Relaxed structures from a DFT study of I on Te's site at the coherent twin boundary on (111) in ZnTe (F-43m)

They can include metastable forms and reference structures, such as a clean host or a free molecule. Learned potentials proposed many of the starting structures, and made any amorphous part.

A guest at one site (ITe119Zn120, charge +1), relaxed in r2SCAN:
240
Lattice="12.9704 -7.4884 0 0 14.9769 0 0 0 35.3345" pbc="T T T"
Te 6.483 -3.743 2.629
Te 10.785 -3.735 2.619
I 0 0 2.632
Te 4.343 0.015 2.619
Te 8.647 0 2.627
Te 6.487 3.745 2.629
Te 10.812 3.72 2.619
Te 2.185 3.753 2.619
Te 0 7.486 2.629
Te 4.323 7.488 2.627
Te 8.628 7.504 2.619
Te 2.158 11.208 2.619
Zn 8.632 -4.984 3.542
Zn 6.5 -1.253 3.528
Zn 10.806 -1.233 3.528
Zn 4.338 2.504 3.543
Zn 8.635 2.486 3.528
Zn 6.471 6.236 3.528
Zn 2.165 6.255 3.528
Zn 0 9.968 3.542
Zn 4.335 9.974 3.528
Zn 2.357 -1.361 3.6
Zn 0 2.722 3.6
Zn 10.614 6.128 3.6
Te 8.637 -4.987 6.173
Te 2.158 -1.246 6.193
Te 6.484 -1.246 6.166
Te 10.807 -1.25 6.166
Te 0 2.492 6.193
Te 4.333 2.502 6.173
Te 8.649 2.496 6.166
Te 2.163 6.238 6.166
Te 6.486 6.242 6.166
Te 10.813 6.242 6.192
Te 0 9.973 6.173
Te 4.321 9.984 6.166
Zn 10.786 -6.227 7.074
Zn 4.337 -2.504 7.074
Zn 8.645 -2.489 7.069
Zn 6.493 1.246 7.069
Zn 10.804 1.243 7.069
Zn 2.185 1.261 7.074
Zn 0 5.008 7.074
Zn 4.326 5 7.07
Zn 8.634 4.984 7.075
Zn 2.167 8.731 7.069
Zn 6.478 8.735 7.069
Zn 0 12.454 7.074
Te 10.808 -6.24 9.715
Te 4.325 -2.497 9.716
Te 8.647 -2.495 9.714
Te 2.163 1.249 9.715
Te 6.486 1.248 9.714
Te 10.808 1.248 9.714
Te 0 4.994 9.716
Te 4.324 4.993 9.714
Te 8.646 4.991 9.716
Te 2.163 8.736 9.714
Te 6.485 8.736 9.714
Te 0 12.48 9.715
Zn 8.644 -4.991 10.607
Zn 2.164 -1.249 10.607
Zn 6.487 -1.247 10.609
Zn 10.807 -1.247 10.609
Zn 0 2.499 10.607
Zn 4.327 2.498 10.607
Zn 8.647 2.494 10.609
Zn 2.164 6.241 10.609
Zn 6.484 6.241 10.609
Zn 10.807 6.239 10.608
Zn 0 9.981 10.607
Zn 4.324 9.983 10.609
Te 8.647 -4.992 13.243
Te 2.162 -1.248 13.243
Te 6.486 -1.248 13.245
Te 10.809 -1.248 13.245
Te 0.001 2.496 13.243
Te 4.324 2.496 13.243
Te 8.647 2.496 13.245
Te 2.162 6.241 13.245
Te 6.486 6.241 13.245
Te 10.809 6.241 13.243
Te 0.001 9.985 13.244
Te 4.324 9.985 13.245
Zn 6.486 -3.744 14.129
Zn 10.809 -3.744 14.129
Zn 0.001 0 14.128
Zn 4.324 0 14.129
Zn 8.647 0 14.13
Zn 2.163 3.745 14.129
Zn 6.486 3.744 14.129
Zn 10.809 3.744 14.129
Zn 0.001 7.489 14.129
Zn 4.324 7.489 14.13
Zn 8.647 7.489 14.129
Zn 2.162 11.232 14.129
Te 6.486 -3.744 16.771
Te 10.809 -3.744 16.77
Te 0.001 0 16.769
Te 4.324 0 16.77
Te 8.648 0 16.771
Te 2.162 3.745 16.77
Te 6.486 3.745 16.771
Te 10.809 3.745 16.77
Te 0.001 7.489 16.771
Te 4.324 7.489 16.771
Te 8.648 7.489 16.77
Te 2.162 11.233 16.77
Zn 10.809 -6.24 17.652
Zn 4.324 -2.496 17.652
Zn 8.648 -2.496 17.652
Zn 2.162 1.248 17.652
Zn 6.486 1.248 17.652
Zn 10.809 1.249 17.652
Zn 0.001 4.993 17.652
Zn 4.324 4.993 17.652
Zn 8.648 4.993 17.652
Zn 2.162 8.737 17.652
Zn 6.486 8.737 17.652
Zn 0.001 12.481 17.652
Te 10.809 -6.24 20.297
Te 4.324 -2.496 20.297
Te 8.648 -2.496 20.297
Te 2.162 1.249 20.297
Te 6.486 1.249 20.297
Te 10.809 1.249 20.297
Te 0.001 4.993 20.297
Te 4.324 4.993 20.297
Te 8.648 4.993 20.297
Te 2.162 8.737 20.297
Te 6.486 8.737 20.297
Te 0.001 12.481 20.297
Zn 8.648 -4.992 21.175
Zn 2.162 -1.248 21.175
Zn 6.486 -1.248 21.175
Zn 10.809 -1.248 21.175
Zn 0.001 2.497 21.175
Zn 4.324 2.497 21.175
Zn 8.648 2.497 21.175
Zn 2.162 6.241 21.175
Zn 6.486 6.241 21.175
Zn 10.809 6.241 21.175
Zn 0.001 9.985 21.175
Zn 4.324 9.985 21.175
Te 8.648 -4.992 23.824
Te 2.162 -1.248 23.824
Te 6.486 -1.248 23.823
Te 10.809 -1.248 23.823
Te 0.001 2.497 23.824
Te 4.324 2.497 23.824
Te 8.648 2.497 23.823
Te 2.162 6.241 23.823
Te 6.486 6.241 23.823
Te 10.809 6.241 23.824
Te 0.001 9.985 23.824
Te 4.324 9.985 23.823
Zn 6.486 -3.744 24.704
Zn 10.809 -3.744 24.704
Zn 0 0 24.704
Zn 4.324 0 24.704
Zn 8.647 0 24.703
Zn 2.162 3.745 24.704
Zn 6.486 3.745 24.704
Zn 10.809 3.745 24.704
Zn 0 7.489 24.704
Zn 4.324 7.489 24.703
Zn 8.647 7.489 24.704
Zn 2.162 11.233 24.704
Te 6.486 -3.744 27.366
Te 10.809 -3.744 27.367
Te 0 0 27.367
Te 4.324 0 27.367
Te 8.647 0 27.365
Te 2.162 3.745 27.367
Te 6.486 3.745 27.366
Te 10.809 3.745 27.367
Te 0 7.489 27.366
Te 4.324 7.489 27.365
Te 8.647 7.489 27.367
Te 2.163 11.233 27.367
Zn 8.647 -4.992 28.241
Zn 2.162 -1.248 28.242
Zn 6.487 -1.248 28.243
Zn 10.809 -1.247 28.243
Zn 0.001 2.497 28.242
Zn 4.324 2.497 28.241
Zn 8.647 2.496 28.243
Zn 2.163 6.242 28.243
Zn 6.485 6.241 28.243
Zn 10.809 6.241 28.242
Zn 0.001 9.985 28.241
Zn 4.324 9.984 28.243
Te 8.644 -4.99 30.896
Te 2.163 -1.249 30.898
Te 6.487 -1.248 30.896
Te 10.808 -1.247 30.896
Te 0 2.498 30.898
Te 4.327 2.498 30.896
Te 8.646 2.495 30.896
Te 2.163 6.242 30.896
Te 6.484 6.241 30.896
Te 10.808 6.24 30.898
Te 0 9.981 30.896
Te 4.324 9.983 30.896
Zn 10.805 -6.238 31.755
Zn 4.328 -2.498 31.763
Zn 8.648 -2.495 31.77
Zn 6.486 1.247 31.77
Zn 10.807 1.248 31.77
Zn 2.166 1.251 31.755
Zn 0 4.997 31.763
Zn 4.323 4.994 31.77
Zn 8.643 4.99 31.763
Zn 2.164 8.737 31.77
Zn 6.485 8.735 31.77
Zn 0 12.476 31.755
Te 10.785 -6.227 34.425
Te 4.334 -2.502 34.422
Te 8.647 -2.494 34.428
Te 6.487 1.247 34.428
Te 10.807 1.247 34.427
Te 2.186 1.262 34.425
Te 0 5.005 34.422
Te 4.324 4.994 34.428
Te 8.636 4.986 34.422
Te 2.163 8.735 34.427
Te 6.483 8.736 34.427
Te 0 12.453 34.425
Zn 0 0 35.073
Zn 6.494 -3.75 35.314
Zn 10.816 -3.721 35.297
Zn 4.34 -0.018 35.298
Zn 8.647 0 35.311
Zn 6.476 3.739 35.314
Zn 10.785 3.739 35.298
Zn 2.154 3.767 35.298
Zn 0 7.499 35.314
Zn 4.323 7.488 35.311
Zn 8.631 7.471 35.298
Zn 2.185 11.228 35.298

A guest at one site (ITe119Zn120, charge +1), relaxed in r2SCAN:
240
Lattice="12.9704 -7.4884 0 0 14.9769 0 0 0 35.3345" pbc="T T T"
Te 6.486 -3.744 2.627
Te 10.809 -3.744 2.627
Te 0.001 0 2.627
Te 4.324 0 2.627
Te 8.647 0 2.626
Te 2.162 3.744 2.627
Te 6.486 3.744 2.627
Te 10.809 3.745 2.627
Te 0.001 7.489 2.627
Te 4.324 7.489 2.626
Te 8.648 7.489 2.627
Te 2.162 11.233 2.627
Zn 8.648 -4.992 3.502
Zn 2.162 -1.248 3.502
Zn 6.486 -1.248 3.501
Zn 10.809 -1.248 3.501
Zn 0.001 2.497 3.502
Zn 4.324 2.497 3.502
Zn 8.648 2.497 3.501
Zn 2.162 6.241 3.501
Zn 6.486 6.241 3.501
Zn 10.809 6.241 3.502
Zn 0.001 9.985 3.502
Zn 4.324 9.985 3.501
Te 8.648 -4.992 6.155
Te 2.163 -1.247 6.154
Te 6.486 -1.247 6.153
Te 10.809 -1.247 6.153
Te 0.001 2.497 6.154
Te 4.324 2.497 6.155
Te 8.648 2.497 6.153
Te 2.163 6.241 6.153
Te 6.486 6.241 6.153
Te 10.809 6.241 6.154
Te 0.001 9.985 6.155
Te 4.324 9.985 6.153
Zn 10.809 -6.24 7.03
Zn 4.325 -2.496 7.029
Zn 8.648 -2.495 7.031
Zn 2.163 1.249 7.03
Zn 6.487 1.249 7.031
Zn 10.809 1.248 7.031
Zn 0.001 4.994 7.029
Zn 4.324 4.994 7.031
Zn 8.647 4.993 7.03
Zn 2.163 8.737 7.031
Zn 6.486 8.737 7.031
Zn 0.001 12.481 7.03
Te 10.808 -6.239 9.699
Te 4.327 -2.497 9.696
Te 8.647 -2.494 9.697
Te 2.163 1.25 9.699
Te 6.487 1.249 9.697
Te 10.808 1.248 9.697
Te 0.001 4.997 9.696
Te 4.325 4.994 9.697
Te 8.644 4.991 9.696
Te 2.163 8.736 9.697
Te 6.484 8.737 9.697
Te 0.001 12.48 9.699
Zn 8.643 -4.99 10.569
Zn 2.167 -1.25 10.56
Zn 6.486 -1.246 10.575
Zn 10.807 -1.248 10.575
Zn 0 2.502 10.56
Zn 4.328 2.499 10.568
Zn 8.648 2.495 10.575
Zn 2.164 6.241 10.575
Zn 6.485 6.242 10.575
Zn 10.805 6.238 10.56
Zn 0 9.981 10.568
Zn 4.323 9.984 10.575
Te 8.637 -4.986 13.225
Te 2.186 -1.261 13.228
Te 6.487 -1.247 13.23
Te 10.808 -1.246 13.23
Te 0 2.525 13.228
Te 4.335 2.503 13.225
Te 8.647 2.495 13.231
Te 2.163 6.242 13.23
Te 6.484 6.242 13.23
Te 10.785 6.227 13.228
Te 0 9.973 13.225
Te 4.324 9.983 13.231
Zn 0 0.001 13.874
Zn 6.476 -3.738 14.116
Zn 10.785 -3.739 14.1
Zn 4.34 0.018 14.1
Zn 8.647 0.001 14.114
Zn 2.186 3.75 14.1
Zn 10.816 3.722 14.1
Zn 6.495 3.75 14.116
Zn 0 7.478 14.116
Zn 4.324 7.489 14.114
Zn 8.631 7.507 14.101
Zn 2.155 11.21 14.1
Te 6.487 -3.745 16.766
Te 10.812 -3.72 16.756
I 0 0 16.769
Te 4.343 -0.015 16.756
Te 8.647 0 16.764
Te 6.483 3.743 16.766
Te 10.785 3.736 16.756
Te 2.158 3.769 16.756
Te 0 7.491 16.766
Te 4.323 7.488 16.764
Te 8.628 7.473 16.757
Te 2.185 11.224 16.756
Zn 10.614 -6.128 17.737
Zn 4.338 -2.504 17.68
Zn 8.635 -2.486 17.665
Zn 10.806 1.233 17.665
Zn 6.5 1.253 17.665
Zn 2.356 1.361 17.738
Zn 0 5.009 17.68
Zn 4.335 5.002 17.665
Zn 8.632 4.984 17.68
Zn 2.165 8.721 17.665
Zn 6.47 8.741 17.665
Zn 0 12.255 17.738
Te 10.812 -6.243 20.33
Te 4.333 -2.502 20.311
Te 8.649 -2.496 20.304
Te 2.157 1.246 20.33
Te 6.484 1.246 20.304
Te 10.807 1.25 20.304
Te 0 5.003 20.31
Te 4.321 4.992 20.304
Te 8.637 4.986 20.311
Te 2.163 8.738 20.304
Te 6.486 8.734 20.304
Te 0 12.485 20.33
Zn 8.633 -4.985 21.207
Zn 2.184 -1.262 21.206
Zn 6.492 -1.247 21.202
Zn 10.803 -1.243 21.202
Zn -0.001 2.522 21.206
Zn 4.337 2.504 21.207
Zn 8.644 2.489 21.202
Zn 2.166 6.245 21.202
Zn 6.478 6.242 21.202
Zn 10.785 6.227 21.206
Zn -0.001 9.968 21.207
Zn 4.325 9.977 21.202
Te 8.646 -4.993 23.839
Te 2.162 -1.249 23.838
Te 6.486 -1.249 23.837
Te 10.808 -1.247 23.837
Te 0 2.497 23.838
Te 4.323 2.496 23.839
Te 8.645 2.494 23.837
Te 2.162 6.241 23.837
Te 6.483 6.239 23.837
Te 10.807 6.239 23.838
Te -0.001 9.983 23.839
Te 4.324 9.983 23.837
Zn 6.483 -3.744 24.732
Zn 10.806 -3.742 24.731
Zn -0.001 -0.001 24.73
Zn 4.326 -0.001 24.731
Zn 8.646 -0.001 24.733
Zn 2.163 3.747 24.731
Zn 6.486 3.744 24.732
Zn 10.806 3.741 24.731
Zn -0.001 7.486 24.732
Zn 4.323 7.488 24.733
Zn 8.643 7.488 24.731
Zn 2.163 11.229 24.731
Te 6.485 -3.745 27.379
Te 10.808 -3.745 27.378
Te 0 -0.001 27.377
Te 4.323 -0.001 27.378
Te 8.647 -0.001 27.38
Te 2.161 3.744 27.378
Te 6.485 3.744 27.379
Te 10.808 3.744 27.378
Te 0 7.488 27.379
Te 4.323 7.488 27.38
Te 8.647 7.488 27.378
Te 2.162 11.232 27.378
Zn 8.647 -4.993 28.268
Zn 2.162 -1.249 28.267
Zn 6.485 -1.249 28.269
Zn 10.809 -1.249 28.269
Zn 0 2.496 28.267
Zn 4.323 2.496 28.268
Zn 8.647 2.496 28.269
Zn 2.162 6.24 28.269
Zn 6.485 6.24 28.269
Zn 10.808 6.24 28.267
Zn 0 9.984 28.268
Zn 4.323 9.984 28.269
Te 8.647 -4.993 30.907
Te 2.162 -1.248 30.907
Te 6.485 -1.248 30.908
Te 10.809 -1.249 30.908
Te 0 2.496 30.907
Te 4.323 2.496 30.907
Te 8.647 2.496 30.908
Te 2.162 6.24 30.908
Te 6.485 6.24 30.908
Te 10.809 6.24 30.907
Te 0 9.984 30.907
Te 4.323 9.984 30.908
Zn 10.809 -6.241 31.789
Zn 4.323 -2.496 31.789
Zn 8.647 -2.497 31.789
Zn 2.162 1.248 31.789
Zn 6.485 1.248 31.789
Zn 10.809 1.248 31.789
Zn 0 4.992 31.789
Zn 4.324 4.992 31.789
Zn 8.647 4.992 31.789
Zn 2.162 8.736 31.789
Zn 6.485 8.736 31.789
Zn 0 12.48 31.789
Te 10.809 -6.24 34.434
Te 4.324 -2.496 34.434
Te 8.647 -2.496 34.434
Te 2.162 1.248 34.434
Te 6.485 1.248 34.434
Te 10.809 1.248 34.434
Te 0 4.992 34.434
Te 4.324 4.992 34.434
Te 8.647 4.992 34.434
Te 2.162 8.737 34.434
Te 6.486 8.737 34.434
Te 0 12.481 34.434
Zn 6.486 -3.744 35.313
Zn 10.809 -3.744 35.313
Zn 0 0 35.312
Zn 4.324 0 35.313
Zn 8.647 0 35.312
Zn 2.162 3.744 35.313
Zn 6.486 3.744 35.313
Zn 10.809 3.744 35.313
Zn 0 7.488 35.313
Zn 4.324 7.489 35.312
Zn 8.647 7.489 35.313
Zn 2.162 11.233 35.313
